Relaxed surfaces of YPt8P2 (C2/m)

Miller indices refer to the conventional cell with roughly a = 12.0 Å, b = 4.0 Å, c = 9.4 Å, beta = 127.3°. A slab's termination, or an adsorbate's site, needn't be the most stable one. Unless it was free, the lattice is the bulk crystal's, which may come from another functional.

A (20-1) slab (4 P, 16 Pt and 2 Y atoms), relaxed in RPBE:
22
Lattice="4.0782 0 0 -2.0391 7.5374 0 0 0 25.6337" pbc="T T F"
P 0 1.318 7.667
Pt 2.039 6.593 7.797
Pt 2.039 2.502 7.877
Pt 0 4.583 8.055
Y 0 7.357 9.739
Pt 0 2.324 9.811
Pt 2.039 4.666 9.814
Pt 2.039 2.446 11.711
Pt 0 4.602 11.763
P 2.039 5.802 11.794
Pt 0 0.49 11.952
Pt 0 6.822 13.682
P 2.039 1.51 13.839
Pt 0 2.71 13.871
Pt 2.039 4.865 13.923
Pt 2.039 2.645 15.82
Pt 0 4.987 15.823
Y 2.039 7.492 15.894
Pt 0 2.728 17.579
Pt 2.039 0.718 17.837
Pt 2.039 4.809 17.757
P 0 5.993 17.967

A (20-1) slab with S added as an adsorbate (8 P, 32 Pt, 1 S and 4 Y atoms), relaxed in RPBE with the first 22 atoms held:
45
Lattice="2.0391 7.5374 0 -8.1564 0 0 0 0 25.6337" pbc="T T F"
P -4.078 1.318 6.417
P 0 1.318 6.417
Pt -6.118 6.593 6.547
Pt -2.039 6.593 6.547
Pt -6.117 2.502 6.627
Pt -2.039 2.502 6.627
Pt -4.078 4.583 6.805
Pt 0 4.583 6.805
Y -4.078 7.357 8.489
Y 0 7.357 8.489
Pt -4.078 2.324 8.561
Pt 0 2.324 8.561
Pt -6.117 4.666 8.564
Pt -2.039 4.666 8.564
Pt -6.117 2.446 10.461
Pt -2.039 2.446 10.461
Pt -4.078 4.602 10.513
Pt 0 4.602 10.513
P -6.117 5.802 10.544
P -2.039 5.802 10.544
Pt -4.078 0.49 10.702
Pt 0 0.49 10.702
Pt -4.069 6.807 12.438
Pt -0.004 6.841 12.439
P -6.121 1.492 12.569
P -2.034 1.532 12.636
Pt -4.069 2.698 12.612
Pt -0.007 2.713 12.622
Pt -6.128 4.846 12.649
Pt -2.026 4.849 12.672
Pt -6.118 2.625 14.529
Pt -4.095 4.933 14.528
Pt -2.032 2.672 14.649
Pt 0.018 5.011 14.56
Y -6.109 7.534 14.663
Y -2.039 7.51 14.652
Pt -4.111 2.711 16.402
Pt 0.041 2.706 16.417
Pt -2.024 4.804 16.488
Pt -2.047 0.744 16.607
Pt -6.135 4.843 16.552
P -4.063 5.991 16.605
Pt -6.097 0.673 16.684
P -0.015 6.043 16.675
S -6.117 2.748 17.848

A (20-1) slab with S added as an adsorbate (8 P, 32 Pt, 1 S and 4 Y atoms), relaxed in RPBE with the first 22 atoms held:
45
Lattice="2.0391 7.5374 0 -8.1564 0 0 0 0 25.6337" pbc="T T F"
P -4.078 1.318 6.417
P 0 1.318 6.417
Pt -6.118 6.593 6.547
Pt -2.039 6.593 6.547
Pt -6.117 2.502 6.627
Pt -2.039 2.502 6.627
Pt -4.078 4.583 6.805
Pt 0 4.583 6.805
Y -4.078 7.357 8.489
Y 0 7.357 8.489
Pt -4.078 2.324 8.561
Pt 0 2.324 8.561
Pt -6.117 4.666 8.564
Pt -2.039 4.666 8.564
Pt -6.117 2.446 10.461
Pt -2.039 2.446 10.461
Pt -4.078 4.602 10.513
Pt 0 4.602 10.513
P -6.117 5.802 10.544
P -2.039 5.802 10.544
Pt -4.078 0.49 10.702
Pt 0 0.49 10.702
Pt -4.087 6.817 12.407
Pt 0.007 6.819 12.395
P -6.117 1.506 12.592
P -2.039 1.508 12.6
Pt 0 2.71 12.608
Pt -4.078 2.707 12.68
Pt -6.115 4.847 12.67
Pt -2.044 4.848 12.663
Pt -6.178 2.604 14.591
Pt -1.976 2.604 14.599
Pt -4.075 4.946 14.565
Pt -0.003 4.98 14.555
Y -6.117 7.395 14.602
Y -2.045 7.38 14.571
Pt -4.077 2.415 16.242
Pt 0.001 2.94 16.48
Pt -6.09 4.82 16.469
Pt -2.062 4.825 16.487
Pt -6.178 0.745 16.728
Pt -1.981 0.727 16.729
P -4.064 5.982 16.714
P -0.015 5.962 16.712
S -0.003 1.167 17.871
